Relaxed structures from a DFT study of HF adsorbed on Ir(211)

They can include metastable forms and reference structures, such as a clean host or a free molecule. Learned potentials proposed many of the starting structures, and made any amorphous part.

A slab (FHIr72), relaxed in rev-vdW-DF2 with the first 36 atoms held:
74
Lattice="10.5678 0 0 -2.1136 10.3543 0 0 0 25" pbc="T T F"
Ir 9.511 0.863 6
Ir 7.397 2.589 6
Ir 5.284 4.314 6
Ir 3.17 6.04 6
Ir 1.057 7.766 6
Ir -1.057 9.492 6
Ir 3.523 0 6.788
Ir 1.409 1.726 6.788
Ir -0.705 3.451 6.788
Ir 7.75 5.177 6.788
Ir 5.636 6.903 6.788
Ir 3.523 8.629 6.788
Ir 5.988 0.863 7.575
Ir 3.875 2.589 7.575
Ir 1.761 4.314 7.575
Ir -0.352 6.04 7.575
Ir 8.102 7.766 7.575
Ir 5.988 9.492 7.575
Ir 0 0 8.363
Ir 8.454 1.726 8.363
Ir 6.341 3.451 8.363
Ir 4.227 5.177 8.363
Ir 2.114 6.903 8.363
Ir 0 8.629 8.363
Ir 2.466 0.863 9.151
Ir 0.352 2.589 9.151
Ir 8.806 4.314 9.151
Ir 6.693 6.04 9.151
Ir 4.579 7.766 9.151
Ir 2.466 9.492 9.151
Ir 7.045 0 9.938
Ir 4.932 1.726 9.938
Ir 2.818 3.451 9.938
Ir 0.705 5.177 9.938
Ir -1.409 6.903 9.938
Ir 7.045 8.629 9.938
Ir 9.497 0.843 10.718
Ir 7.382 2.57 10.719
Ir 5.268 4.296 10.717
Ir 3.155 6.022 10.719
Ir 1.043 7.749 10.718
Ir -1.072 9.473 10.719
Ir 1.386 1.699 11.454
Ir 9.84 3.424 11.455
Ir 7.728 5.149 11.455
Ir 5.615 6.875 11.454
Ir 3.5 8.602 11.454
Ir 1.387 10.327 11.454
Ir 5.993 0.868 12.257
Ir 3.881 2.592 12.256
Ir 1.765 4.321 12.253
Ir -0.346 6.047 12.253
Ir 8.107 7.77 12.253
Ir 5.99 9.498 12.256
Ir 0.001 -0.001 13.149
Ir 8.455 1.723 13.144
Ir 6.338 3.451 13.144
Ir 4.226 5.178 13.149
Ir 2.111 6.901 13.149
Ir -0.001 8.626 13.149
Ir 2.453 0.848 13.774
Ir 0.34 2.575 13.777
Ir 8.797 4.302 13.781
Ir 6.682 6.026 13.777
Ir 4.567 7.751 13.774
Ir 2.454 9.478 13.777
Ir 4.86 1.657 14.502
Ir 2.755 3.379 14.498
Ir 0.645 5.102 14.499
Ir 9.097 6.83 14.499
Ir 6.987 8.553 14.498
Ir 4.879 10.27 14.502
H 7.502 2.714 15.708
F 7.201 2.342 16.53

A slab (FHIr72), relaxed in rev-vdW-DF2 with the first 36 atoms held:
74
Lattice="10.5678 0 0 -2.1136 10.3543 0 0 0 25" pbc="T T F"
Ir 9.511 0.863 6
Ir 7.397 2.589 6
Ir 5.284 4.314 6
Ir 3.17 6.04 6
Ir 1.057 7.766 6
Ir -1.057 9.492 6
Ir 3.523 0 6.788
Ir 1.409 1.726 6.788
Ir -0.705 3.451 6.788
Ir 7.75 5.177 6.788
Ir 5.636 6.903 6.788
Ir 3.523 8.629 6.788
Ir 5.988 0.863 7.575
Ir 3.875 2.589 7.575
Ir 1.761 4.314 7.575
Ir -0.352 6.04 7.575
Ir 8.102 7.766 7.575
Ir 5.988 9.492 7.575
Ir 0 0 8.363
Ir 8.454 1.726 8.363
Ir 6.341 3.451 8.363
Ir 4.227 5.177 8.363
Ir 2.114 6.903 8.363
Ir 0 8.629 8.363
Ir 2.466 0.863 9.151
Ir 0.352 2.589 9.151
Ir 8.806 4.314 9.151
Ir 6.693 6.04 9.151
Ir 4.579 7.766 9.151
Ir 2.466 9.492 9.151
Ir 7.045 0 9.938
Ir 4.932 1.726 9.938
Ir 2.818 3.451 9.938
Ir 0.705 5.177 9.938
Ir -1.409 6.903 9.938
Ir 7.045 8.629 9.938
Ir 9.498 0.842 10.715
Ir 7.38 2.571 10.715
Ir 5.269 4.297 10.719
Ir 3.156 6.022 10.719
Ir 1.042 7.748 10.719
Ir -1.071 9.473 10.719
Ir 1.387 1.699 11.454
Ir 9.839 3.422 11.457
Ir 7.728 5.151 11.454
Ir 5.615 6.877 11.454
Ir 3.5 8.601 11.453
Ir 1.388 10.328 11.454
Ir 5.996 0.866 12.259
Ir 3.88 2.594 12.253
Ir 1.765 4.321 12.254
Ir -0.346 6.045 12.254
Ir 8.106 7.772 12.254
Ir 5.99 9.5 12.259
Ir 8.456 1.728 13.125
Ir 4.226 5.18 13.149
Ir 0.003 8.628 13.149
Ir -2.113 10.353 13.149
Ir 6.338 3.451 13.15
Ir 2.112 6.901 13.151
Ir 2.45 0.849 13.775
Ir 0.343 2.576 13.781
Ir 8.796 4.303 13.782
Ir 6.683 6.022 13.775
Ir 4.568 7.758 13.776
Ir 2.461 9.479 13.776
Ir 4.86 1.657 14.497
Ir 2.759 3.377 14.498
Ir 0.646 5.105 14.5
Ir 9.098 6.83 14.498
Ir 6.991 8.546 14.497
Ir 4.877 10.285 14.523
H 8.506 1.92 15.72
F 8.126 1.428 16.447

A slab (FHIr72), relaxed in rev-vdW-DF2 with the first 36 atoms held:
74
Lattice="10.5678 0 0 -2.1136 10.3543 0 0 0 25" pbc="T T F"
Ir 9.511 0.863 6
Ir 7.397 2.589 6
Ir 5.284 4.314 6
Ir 3.17 6.04 6
Ir 1.057 7.766 6
Ir -1.057 9.492 6
Ir 3.523 0 6.788
Ir 1.409 1.726 6.788
Ir -0.705 3.451 6.788
Ir 7.75 5.177 6.788
Ir 5.636 6.903 6.788
Ir 3.523 8.629 6.788
Ir 5.988 0.863 7.575
Ir 3.875 2.589 7.575
Ir 1.761 4.314 7.575
Ir -0.352 6.04 7.575
Ir 8.102 7.766 7.575
Ir 5.988 9.492 7.575
Ir 0 0 8.363
Ir 8.454 1.726 8.363
Ir 6.341 3.451 8.363
Ir 4.227 5.177 8.363
Ir 2.114 6.903 8.363
Ir 0 8.629 8.363
Ir 2.466 0.863 9.151
Ir 0.352 2.589 9.151
Ir 8.806 4.314 9.151
Ir 6.693 6.04 9.151
Ir 4.579 7.766 9.151
Ir 2.466 9.492 9.151
Ir 7.045 0 9.938
Ir 4.932 1.726 9.938
Ir 2.818 3.451 9.938
Ir 0.705 5.177 9.938
Ir -1.409 6.903 9.938
Ir 7.045 8.629 9.938
Ir 9.497 0.845 10.719
Ir 7.383 2.571 10.719
Ir 5.27 4.296 10.719
Ir 3.157 6.019 10.715
Ir 1.039 7.749 10.715
Ir -1.072 9.474 10.719
Ir 1.388 1.7 11.454
Ir 9.841 3.424 11.453
Ir 7.728 5.151 11.454
Ir 5.615 6.877 11.454
Ir 3.499 8.599 11.457
Ir 1.388 10.328 11.454
Ir 5.995 0.868 12.254
Ir 3.879 2.595 12.254
Ir 1.763 4.323 12.259
Ir -0.344 6.043 12.259
Ir 8.107 7.771 12.254
Ir 5.992 9.498 12.254
Ir -0.001 0.003 13.149
Ir 6.344 3.451 13.149
Ir 4.227 5.175 13.15
Ir 2.115 6.905 13.126
Ir -0.002 8.628 13.15
Ir 8.453 1.724 13.151
Ir 2.455 0.845 13.775
Ir 0.341 2.58 13.776
Ir 8.801 4.302 13.776
Ir 6.677 6.026 13.775
Ir 4.571 7.754 13.781
Ir 2.456 9.48 13.781
Ir 4.871 1.653 14.498
Ir 2.764 3.369 14.497
Ir 0.648 5.108 14.521
Ir 9.088 6.834 14.497
Ir 6.986 8.555 14.498
Ir 4.873 10.282 14.5
H 2.233 7.045 15.734
F 1.839 6.562 16.459

A slab (FHIr72), relaxed in rev-vdW-DF2 with the first 36 atoms held:
74
Lattice="10.5678 0 0 -2.1136 10.3543 0 0 0 25" pbc="T T F"
Ir 9.511 0.863 6
Ir 7.397 2.589 6
Ir 5.284 4.314 6
Ir 3.17 6.04 6
Ir 1.057 7.766 6
Ir -1.057 9.492 6
Ir 3.523 0 6.788
Ir 1.409 1.726 6.788
Ir -0.705 3.451 6.788
Ir 7.75 5.177 6.788
Ir 5.636 6.903 6.788
Ir 3.523 8.629 6.788
Ir 5.988 0.863 7.575
Ir 3.875 2.589 7.575
Ir 1.761 4.314 7.575
Ir -0.352 6.04 7.575
Ir 8.102 7.766 7.575
Ir 5.988 9.492 7.575
Ir 0 0 8.363
Ir 8.454 1.726 8.363
Ir 6.341 3.451 8.363
Ir 4.227 5.177 8.363
Ir 2.114 6.903 8.363
Ir 0 8.629 8.363
Ir 2.466 0.863 9.151
Ir 0.352 2.589 9.151
Ir 8.806 4.314 9.151
Ir 6.693 6.04 9.151
Ir 4.579 7.766 9.151
Ir 2.466 9.492 9.151
Ir 7.045 0 9.938
Ir 4.932 1.726 9.938
Ir 2.818 3.451 9.938
Ir 0.705 5.177 9.938
Ir -1.409 6.903 9.938
Ir 7.045 8.629 9.938
Ir 9.493 0.846 10.715
Ir 7.382 2.571 10.719
Ir 5.269 4.296 10.72
Ir 3.155 6.022 10.72
Ir 1.042 7.747 10.719
Ir -1.07 9.47 10.715
Ir 1.385 1.696 11.457
Ir 9.842 3.425 11.454
Ir 7.728 5.151 11.454
Ir 5.614 6.875 11.453
Ir 3.501 8.602 11.454
Ir 1.387 10.328 11.454
Ir 5.993 0.868 12.254
Ir 3.878 2.595 12.254
Ir 1.767 4.319 12.254
Ir -0.348 6.046 12.254
Ir 8.103 7.774 12.259
Ir 5.997 9.494 12.259
Ir 0.001 0.001 13.126
Ir 8.452 1.725 13.15
Ir 6.339 3.454 13.149
Ir 2.116 6.902 13.149
Ir 0 8.626 13.15
Ir 4.225 5.175 13.151
Ir 2.457 0.85 13.782
Ir 0.342 2.577 13.781
Ir 8.796 4.295 13.775
Ir 6.681 6.032 13.776
Ir 4.574 7.753 13.776
Ir 2.45 9.477 13.775
Ir 4.872 1.651 14.498
Ir 2.759 3.379 14.5
Ir 0.643 5.104 14.498
Ir 9.105 6.819 14.497
Ir 6.988 8.559 14.522
Ir 4.861 10.285 14.497
H 0.13 0.123 15.734
F 8.182 9.993 16.453

A slab (FHIr72), relaxed in rev-vdW-DF2 with the first 36 atoms held:
74
Lattice="10.5678 0 0 -2.1136 10.3543 0 0 0 25" pbc="T T F"
Ir 9.511 0.863 6
Ir 7.397 2.589 6
Ir 5.284 4.314 6
Ir 3.17 6.04 6
Ir 1.057 7.766 6
Ir -1.057 9.492 6
Ir 3.523 0 6.788
Ir 1.409 1.726 6.788
Ir -0.705 3.451 6.788
Ir 7.75 5.177 6.788
Ir 5.636 6.903 6.788
Ir 3.523 8.629 6.788
Ir 5.988 0.863 7.575
Ir 3.875 2.589 7.575
Ir 1.761 4.314 7.575
Ir -0.352 6.04 7.575
Ir 8.102 7.766 7.575
Ir 5.988 9.492 7.575
Ir 0 0 8.363
Ir 8.454 1.726 8.363
Ir 6.341 3.451 8.363
Ir 4.227 5.177 8.363
Ir 2.114 6.903 8.363
Ir 0 8.629 8.363
Ir 2.466 0.863 9.151
Ir 0.352 2.589 9.151
Ir 8.806 4.314 9.151
Ir 6.693 6.04 9.151
Ir 4.579 7.766 9.151
Ir 2.466 9.492 9.151
Ir 7.045 0 9.938
Ir 4.932 1.726 9.938
Ir 2.818 3.451 9.938
Ir 0.705 5.177 9.938
Ir -1.409 6.903 9.938
Ir 7.045 8.629 9.938
Ir 9.496 0.845 10.719
Ir 7.383 2.571 10.719
Ir 5.269 4.296 10.719
Ir 3.156 6.023 10.718
Ir 1.042 7.746 10.72
Ir -1.073 9.473 10.719
Ir 1.387 1.699 11.454
Ir 9.842 3.425 11.452
Ir 7.728 5.149 11.456
Ir 5.615 6.877 11.452
Ir 3.5 8.602 11.453
Ir 1.387 10.327 11.454
Ir 1.766 4.32 12.249
Ir 5.993 0.869 12.254
Ir 3.88 2.593 12.253
Ir -0.353 6.047 12.264
Ir 8.112 7.765 12.266
Ir 5.994 9.496 12.253
Ir 8.453 1.725 13.149
Ir 4.226 5.175 13.149
Ir 2.11 6.901 13.15
Ir 0.002 8.631 13.145
Ir 8.454 10.352 13.15
Ir 6.34 3.45 13.151
Ir 2.455 0.85 13.776
Ir 0.34 2.57 13.775
Ir 8.797 4.296 13.782
Ir 6.673 6.027 13.774
Ir 4.564 7.75 13.774
Ir 2.455 9.478 13.776
Ir 4.87 1.65 14.499
Ir 2.757 3.378 14.497
Ir 0.656 5.09 14.497
Ir 9.097 6.843 14.507
Ir 6.973 8.562 14.497
Ir 4.871 10.279 14.498
H 9.026 5.265 16.654
F 8.92 6.131 17.022
